Relaxed structures from a DFT study of the reaction O-Hf(NEt2)3* + NH3 → O-Hf(NH2)(NEt2)2* + HNEt2 (co-reactant's ligand exchange; following O-H* + Hf(NEt2)4 → O-Hf(NEt2)3* + HNEt2; the grafted Hf is bonded to one O and one OH of the surface) on α-cristobalite SiO2(101) with 4.9 single silanols per nm²

They can include metastable forms and reference structures, such as a clean host or a free molecule. Learned potentials proposed many of the starting structures, and made any amorphous part.

A slab (C8H37HfN3O64Si32), relaxed in r2SCAN+rVV10 with the first 40 atoms held:
145
Lattice="12.8567 0 0 -2.0524 12.6918 0 0 0 27.5" pbc="T T F"
H 7.08 2.814 6
H 3.353 5.987 6
H -0.375 9.16 6
H 8.755 12.333 6
H 1.73 0.184 6.474
H 10.859 3.357 6.474
H 7.132 6.53 6.474
H 3.405 9.703 6.474
O 5.86 1.102 7.332
O 2.133 4.275 7.332
O 11.262 7.448 7.332
O 7.535 10.621 7.332
Si 6.589 2.542 7.355
Si 2.862 5.715 7.355
Si -0.866 8.888 7.355
Si 8.264 12.061 7.355
Si 2.254 0.294 7.843
O 9.266 0.518 7.774
Si 11.383 3.467 7.843
O 5.539 3.691 7.774
Si 7.656 6.64 7.843
O 1.812 6.864 7.774
Si 3.929 9.813 7.843
O 10.942 10.037 7.774
O 0 2.816 7.898
O 9.129 5.989 7.898
O 5.402 9.162 7.898
O 1.675 12.335 7.898
Si 5.232 0.017 8.345
O 2.383 1.84 8.29
Si 1.505 3.19 8.345
O 11.512 5.013 8.29
Si 10.634 6.363 8.345
O 7.785 8.186 8.29
Si 6.907 9.536 8.345
O 4.058 11.358 8.29
O 7.806 2.577 8.414
O 4.078 5.75 8.414
O 0.351 8.923 8.414
O 9.48 12.096 8.414
Si 1.651 8.062 8.848
Si 9.108 1.719 8.855
O 10.407 2.677 8.864
Si 5.379 4.893 8.852
O 6.679 5.85 8.862
O 2.951 9.021 8.863
Si 10.781 11.238 8.854
O -0.775 12.194 8.864
O 5.219 0.665 9.821
O 1.521 3.834 9.822
O 10.657 7.012 9.821
O 6.91 10.194 9.822
O 1.467 7.439 10.326
O 8.94 1.148 10.361
O 5.204 4.319 10.351
O 10.588 10.662 10.35
O 9.19 5.364 11.237
O 5.438 8.557 11.237
Si 4.546 0.48 11.276
O 0.073 2.185 11.263
Si 0.852 3.608 11.267
Si 9.979 6.778 11.259
Si 6.242 9.96 11.267
O 1.707 11.761 11.31
O 3.565 1.714 11.609
O -0.177 4.817 11.582
O 8.96 7.987 11.585
O 5.233 11.171 11.634
Si 9.412 1.379 11.896
Si 5.671 4.562 11.883
Si 1.935 7.696 11.854
Si 11.076 10.868 11.884
O 3.403 7.087 12.144
O 2.061 9.272 12.142
O -0.318 10.244 12.125
O 10.877 0.774 12.186
O 7.136 3.944 12.16
O 5.807 6.137 12.217
O 9.516 2.947 12.258
O -1.665 12.436 12.254
O 5.756 0.531 12.358
Si 12.437 1.132 12.399
O 1.999 3.658 12.4
Si 8.684 4.325 12.379
O 11.132 6.798 12.395
Si 4.946 7.493 12.364
O 7.408 9.97 12.39
Si 1.233 10.64 12.395
Si -0.394 5.939 12.732
Si 8.733 9.106 12.736
Si 4.997 12.34 12.723
O 8.346 0.603 12.844
Si 3.335 2.819 12.786
O 4.609 3.822 12.844
O 0.873 6.94 12.818
O 10.005 10.097 12.829
O 8.926 5.007 13.842
O 5.173 8.163 13.833
O -0.158 1.788 13.869
O 1.539 11.165 13.866
H 6.089 8.183 14.147
H 0.763 1.783 14.172
O 3.019 2.145 14.209
H 9.839 4.978 14.161
O -0.732 5.219 14.156
O 8.38 8.379 14.153
O 4.596 11.69 14.181
H -0.312 4.371 14.333
H 8.746 7.5 14.302
H 4.923 10.812 14.426
H 3.767 1.693 14.731
H 2.357 8.588 14.733
H 2.062 0.02 15.174
H -1.025 10.438 15.184
H 5.834 1.318 15.301
H 10.624 11.728 15.263
Hf 2.456 11.592 15.568
N 4.965 0.947 15.67
H 6.441 10.402 15.733
C 2.208 8.38 15.795
C -1.416 11.247 15.805
H 2.018 7.311 15.894
H 1.311 8.913 16.13
C -0.315 12.256 16.116
H 4.287 8.205 16.238
N 3.695 10.22 16.45
H 4.753 1.459 16.519
C 3.434 8.796 16.588
H 1.331 0.387 16.724
H 11.025 10.811 16.714
H 6.228 9.031 16.827
C 6.199 10.119 16.762
N 0.852 11.682 16.797
C 4.85 10.679 17.214
H 4.891 11.775 17.162
H 6.999 10.508 17.395
H 3.296 8.545 17.654
H -0.082 10.391 18.185
C 0.544 11.295 18.163
H 4.71 10.43 18.278
H -0.063 12.091 18.622
H 2.355 10.214 18.652
C 1.776 11.062 19.016
H 2.425 11.942 19.01
H 1.487 10.859 20.049

A slab (C8H37HfN3O64Si32), relaxed in r2SCAN+rVV10 with the first 40 atoms held:
145
Lattice="12.8567 0 0 -2.0524 12.6918 0 0 0 27.5" pbc="T T F"
H 7.08 2.814 6
H 3.353 5.987 6
H -0.375 9.16 6
H 8.755 12.333 6
H 1.73 0.184 6.474
H 10.859 3.357 6.474
H 7.132 6.53 6.474
H 3.405 9.703 6.474
O 5.86 1.102 7.332
O 2.133 4.275 7.332
O 11.262 7.448 7.332
O 7.535 10.621 7.332
Si 6.589 2.542 7.355
Si 2.862 5.715 7.355
Si -0.866 8.888 7.355
Si 8.264 12.061 7.355
Si 2.254 0.294 7.843
O 9.266 0.518 7.774
Si 11.383 3.467 7.843
O 5.539 3.691 7.774
Si 7.656 6.64 7.843
O 1.812 6.864 7.774
Si 3.929 9.813 7.843
O 10.942 10.037 7.774
O 0 2.816 7.898
O 9.129 5.989 7.898
O 5.402 9.162 7.898
O 1.675 12.335 7.898
Si 5.232 0.017 8.345
O 2.383 1.84 8.29
Si 1.505 3.19 8.345
O 11.512 5.013 8.29
Si 10.634 6.363 8.345
O 7.785 8.186 8.29
Si 6.907 9.536 8.345
O 4.058 11.358 8.29
O 7.806 2.577 8.414
O 4.078 5.75 8.414
O 0.351 8.923 8.414
O 9.48 12.096 8.414
Si 1.651 8.062 8.849
Si 9.108 1.72 8.854
O 10.407 2.678 8.864
Si 5.378 4.893 8.853
O 6.679 5.85 8.862
O 2.951 9.021 8.863
Si 10.78 11.237 8.854
O -0.776 12.194 8.864
O 5.224 0.668 9.821
O 1.519 3.837 9.82
O 10.655 7.011 9.821
O 6.913 10.189 9.823
O 1.468 7.444 10.329
O 10.58 10.66 10.349
O 8.943 1.147 10.36
O 5.203 4.319 10.352
O 9.179 5.373 11.24
Si 4.543 0.476 11.271
O 0.068 2.19 11.261
Si 0.849 3.611 11.265
Si 9.976 6.783 11.26
O 5.444 8.556 11.251
Si 6.247 9.959 11.269
O 1.706 11.756 11.286
O 3.562 1.709 11.606
O -0.177 4.822 11.582
O 8.964 7.999 11.586
O 5.238 11.174 11.624
Si 9.415 1.384 11.894
Si 5.666 4.557 11.887
Si 1.934 7.703 11.858
Si 11.075 10.87 11.88
O 3.402 7.093 12.148
O -0.319 10.244 12.11
O 10.878 0.779 12.19
O 9.516 2.953 12.25
O 7.134 3.941 12.163
O 5.801 6.132 12.225
O 2.061 9.278 12.15
O -1.663 12.439 12.243
O 5.747 0.517 12.362
Si 12.439 1.134 12.398
O 1.998 3.659 12.397
Si 8.68 4.327 12.38
O 11.129 6.799 12.396
Si 4.945 7.491 12.375
O 7.412 9.979 12.393
Si 1.228 10.647 12.383
Si -0.395 5.943 12.732
Si 8.737 9.114 12.74
Si 5.001 12.342 12.712
O 8.343 0.611 12.839
Si 3.328 2.812 12.786
O 4.606 3.812 12.846
O 0.872 6.944 12.819
O 10.009 10.106 12.836
O 8.926 5.002 13.845
O 5.173 8.154 13.848
O 1.528 11.2 13.846
O -0.145 1.786 13.867
H 0.779 1.783 14.163
O 3.003 2.132 14.204
H 9.84 4.973 14.161
O -0.733 5.224 14.157
H 6.087 8.165 14.163
O 8.38 8.385 14.154
O 4.614 11.677 14.172
H -0.299 4.385 14.343
H 8.756 7.511 14.308
H 4.983 10.818 14.419
H 3.758 1.69 14.732
H 2.455 8.593 14.733
H 5.825 1.379 15.235
H -0.208 12.488 15.267
Hf 2.505 11.616 15.516
N 4.979 0.982 15.629
C 2.222 8.423 15.787
H 6.435 10.441 15.824
H 2.007 7.36 15.905
H 1.311 8.977 16.035
C -0.302 12.274 16.338
H 4.263 8.236 16.378
H -1.117 11.538 16.425
H 4.799 1.465 16.502
N 3.683 10.262 16.498
H 0.414 1.25 16.657
C 3.395 8.846 16.655
C 6.18 10.156 16.849
N 0.948 11.672 16.799
H 2.119 1.629 16.949
H 6.204 9.068 16.913
C 1.35 0.862 17.065
H 4.87 11.816 17.226
C 4.825 10.719 17.28
H 6.972 10.543 17.494
H 3.181 8.625 17.714
H 1.199 0.684 18.131
H 1.334 10.151 18.188
C 0.898 11.156 18.162
H 4.667 10.474 18.343
H -0.15 11.046 18.472
H 2.699 12.092 18.901
H 3.292 0.351 19.188
C 1.642 12.029 19.169
H 1.576 11.611 20.177

A slab (C8H37HfN3O64Si32), relaxed in r2SCAN+rVV10 with the first 40 atoms held:
145
Lattice="12.8567 0 0 -2.0524 12.6918 0 0 0 27.5" pbc="T T F"
H 7.08 2.814 6
H 3.353 5.987 6
H -0.375 9.16 6
H 8.755 12.333 6
H 1.73 0.184 6.474
H 10.859 3.357 6.474
H 7.132 6.53 6.474
H 3.405 9.703 6.474
O 5.86 1.102 7.332
O 2.133 4.275 7.332
O 11.262 7.448 7.332
O 7.535 10.621 7.332
Si 6.589 2.542 7.355
Si 2.862 5.715 7.355
Si -0.866 8.888 7.355
Si 8.264 12.061 7.355
Si 2.254 0.294 7.843
O 9.266 0.518 7.774
Si 11.383 3.467 7.843
O 5.539 3.691 7.774
Si 7.656 6.64 7.843
O 1.812 6.864 7.774
Si 3.929 9.813 7.843
O 10.942 10.037 7.774
O 0 2.816 7.898
O 9.129 5.989 7.898
O 5.402 9.162 7.898
O 1.675 12.335 7.898
Si 5.232 0.017 8.345
O 2.383 1.84 8.29
Si 1.505 3.19 8.345
O 11.512 5.013 8.29
Si 10.634 6.363 8.345
O 7.785 8.186 8.29
Si 6.907 9.536 8.345
O 4.058 11.358 8.29
O 7.806 2.577 8.414
O 4.078 5.75 8.414
O 0.351 8.923 8.414
O 9.48 12.096 8.414
Si 1.651 8.062 8.849
Si 9.108 1.719 8.853
O 10.407 2.678 8.864
Si 5.379 4.892 8.852
O 6.679 5.85 8.862
O 2.951 9.022 8.863
Si 10.78 11.238 8.852
O -0.776 12.194 8.863
O 5.224 0.668 9.821
O 1.519 3.835 9.821
O 10.651 7.01 9.823
O 6.914 10.191 9.822
O 1.471 7.444 10.329
O 10.584 10.659 10.347
O 8.943 1.14 10.356
O 5.204 4.318 10.351
O 5.444 8.556 11.245
Si 4.543 0.478 11.272
O 0.064 2.197 11.267
Si 0.85 3.615 11.267
O 9.181 5.376 11.251
Si 9.976 6.786 11.265
Si 6.245 9.96 11.267
O 1.702 11.76 11.288
O 3.565 1.711 11.61
O -0.171 4.83 11.582
O 8.965 8.001 11.594
O 5.234 11.173 11.622
Si 9.417 1.378 11.889
Si 5.671 4.558 11.885
Si 1.939 7.706 11.857
Si 11.078 10.874 11.876
O 2.065 9.281 12.144
O -0.319 10.242 12.113
O 10.879 0.77 12.186
O 9.521 2.948 12.238
O 7.136 3.938 12.162
O 5.806 6.132 12.22
O 3.405 7.096 12.151
O -1.656 12.443 12.233
O 5.747 0.516 12.364
Si 12.439 1.133 12.397
O 2 3.661 12.399
Si 8.684 4.32 12.383
O 11.132 6.805 12.399
Si 4.95 7.491 12.372
O 7.408 9.981 12.393
Si 1.229 10.648 12.383
Si -0.391 5.95 12.734
Si 8.736 9.124 12.741
Si 5.002 12.34 12.711
O 8.345 0.609 12.837
Si 3.332 2.817 12.788
O 4.609 3.817 12.846
O 0.875 6.952 12.821
O 10.008 10.115 12.831
O 5.184 8.155 13.843
O 1.526 11.197 13.848
O -0.153 1.774 13.872
O 8.929 4.975 13.856
H 0.771 1.773 14.168
O 3.011 2.143 14.209
H 9.844 4.951 14.168
O -0.729 5.231 14.158
H 6.099 8.16 14.157
O 8.377 8.413 14.164
O 4.619 11.676 14.173
H -0.28 4.403 14.355
H 8.814 7.581 14.371
H 4.996 10.822 14.426
H 3.76 1.691 14.734
H 2.511 8.567 14.712
H -0.934 10.566 15.066
H 5.818 1.362 15.276
H 1.999 0.163 15.454
Hf 2.517 11.59 15.518
H 10.623 11.686 15.503
N 4.966 0.959 15.65
C 2.281 8.377 15.764
H 2.09 7.308 15.867
H 6.458 10.445 15.886
C -1.333 11.187 15.87
H 1.359 8.909 16.02
C -0.288 12.209 16.308
H 4.322 8.22 16.367
H 4.764 1.438 16.52
N 3.706 10.236 16.485
C 3.442 8.815 16.638
H -1.625 10.531 16.692
N 0.953 11.598 16.789
C 6.19 10.183 16.913
H 6.236 9.097 17.006
H 1.345 0.182 17.076
H 4.839 11.821 17.232
C 4.813 10.724 17.299
H 6.96 10.604 17.563
H 3.225 8.589 17.696
C 0.876 11.099 18.154
H 1.612 10.299 18.276
H -0.109 10.647 18.337
H 4.626 10.489 18.359
H 2.493 0.321 19.092
H 2.153 12.576 19.08
C 1.141 12.181 19.197
H 1.043 11.785 20.211

A slab (C8H37HfN3O64Si32), relaxed in r2SCAN+rVV10 with the first 40 atoms held:
145
Lattice="12.8567 0 0 -2.0524 12.6918 0 0 0 27.5" pbc="T T F"
H 7.08 2.814 6
H 3.353 5.987 6
H -0.375 9.16 6
H 8.755 12.333 6
H 1.73 0.184 6.474
H 10.859 3.357 6.474
H 7.132 6.53 6.474
H 3.405 9.703 6.474
O 5.86 1.102 7.332
O 2.133 4.275 7.332
O 11.262 7.448 7.332
O 7.535 10.621 7.332
Si 6.589 2.542 7.355
Si 2.862 5.715 7.355
Si -0.866 8.888 7.355
Si 8.264 12.061 7.355
Si 2.254 0.294 7.843
O 9.266 0.518 7.774
Si 11.383 3.467 7.843
O 5.539 3.691 7.774
Si 7.656 6.64 7.843
O 1.812 6.864 7.774
Si 3.929 9.813 7.843
O 10.942 10.037 7.774
O 0 2.816 7.898
O 9.129 5.989 7.898
O 5.402 9.162 7.898
O 1.675 12.335 7.898
Si 5.232 0.017 8.345
O 2.383 1.84 8.29
Si 1.505 3.19 8.345
O 11.512 5.013 8.29
Si 10.634 6.363 8.345
O 7.785 8.186 8.29
Si 6.907 9.536 8.345
O 4.058 11.358 8.29
O 7.806 2.577 8.414
O 4.078 5.75 8.414
O 0.351 8.923 8.414
O 9.48 12.096 8.414
Si 9.107 1.72 8.853
O 10.407 2.677 8.864
Si 5.378 4.892 8.852
O 6.679 5.85 8.863
Si 1.651 8.064 8.852
O 2.953 9.02 8.863
Si 10.781 11.237 8.853
O -0.777 12.195 8.864
O 5.217 0.695 9.806
O 1.526 3.827 9.825
O 10.655 6.999 9.827
O 6.91 10.186 9.826
O 5.201 4.311 10.349
O 1.466 7.471 10.343
O 10.588 10.655 10.348
O 8.939 1.143 10.357
Si 4.539 0.445 11.247
O 5.48 8.512 11.243
O 1.728 11.71 11.201
O 0.059 2.178 11.252
Si 0.854 3.591 11.268
O 9.189 5.348 11.252
Si 9.984 6.76 11.268
Si 6.262 9.927 11.276
O 3.541 1.645 11.643
O -0.16 4.809 11.588
O 8.971 7.972 11.6
O 5.232 11.113 11.662
Si 9.411 1.362 11.893
Si 5.664 4.529 11.885
Si 1.939 7.707 11.875
Si 11.087 10.863 11.878
O 3.407 7.088 12.138
O -0.302 10.25 12.112
O 10.875 0.757 12.183
O 7.132 3.913 12.158
O 5.794 6.097 12.246
O 2.066 9.273 12.214
O -1.662 12.431 12.243
O 5.754 0.475 12.32
O 9.512 2.927 12.268
Si 12.433 1.122 12.392
O 1.996 3.613 12.408
Si 8.677 4.303 12.386
O 11.14 6.778 12.401
Si 4.954 7.467 12.373
O 7.432 9.96 12.392
Si 1.247 10.664 12.361
Si -0.383 5.927 12.741
Si 8.755 9.097 12.746
Si 4.999 12.309 12.718
O 8.343 0.575 12.829
Si 3.326 2.771 12.804
O 4.603 3.77 12.834
O 0.881 6.932 12.83
O 10.03 10.086 12.834
O 5.177 8.139 13.841
O 1.567 11.334 13.77
O -0.155 1.779 13.859
O 8.91 4.975 13.856
H 0.766 1.768 14.161
O 3.005 2.126 14.242
H 9.823 4.948 14.176
O -0.721 5.203 14.162
H 6.09 8.155 14.16
O 8.401 8.382 14.168
O 4.586 11.712 14.2
H 6.157 1.63 14.268
H -0.296 4.358 14.341
H 8.78 7.512 14.333
H 4.91 10.847 14.485
H 3.722 1.711 14.831
C 6.028 1.904 15.315
H 5.712 2.958 15.294
H 8.12 2.393 15.477
Hf 2.439 11.762 15.501
H 2.091 9.068 15.652
N 4.934 1.099 15.882
H 3.65 8.316 15.862
H 6.259 10.012 15.855
C 7.373 1.812 16.025
H 7.719 0.777 16.074
H -0.174 11.878 16.236
C 2.944 9.003 16.344
N 3.519 10.344 16.469
N 0.742 11.645 16.598
H 5.694 8.603 16.759
C 5.911 9.669 16.834
H 7.322 2.212 17.039
H 3.353 1.585 17.18
C 4.443 1.667 17.158
H 4.684 2.738 17.178
C 4.696 10.46 17.315
H 4.962 11.52 17.374
H 1.952 7.455 17.477
H 6.743 9.792 17.53
H 0.632 11.284 17.535
C 2.452 8.409 17.658
H 1.743 9.081 18.145
H 3.276 8.223 18.349
H 4.463 10.155 18.345
C 4.998 0.997 18.411
H 2.67 12.631 18.436
H 6.086 1.061 18.457
H 4.589 1.466 19.31
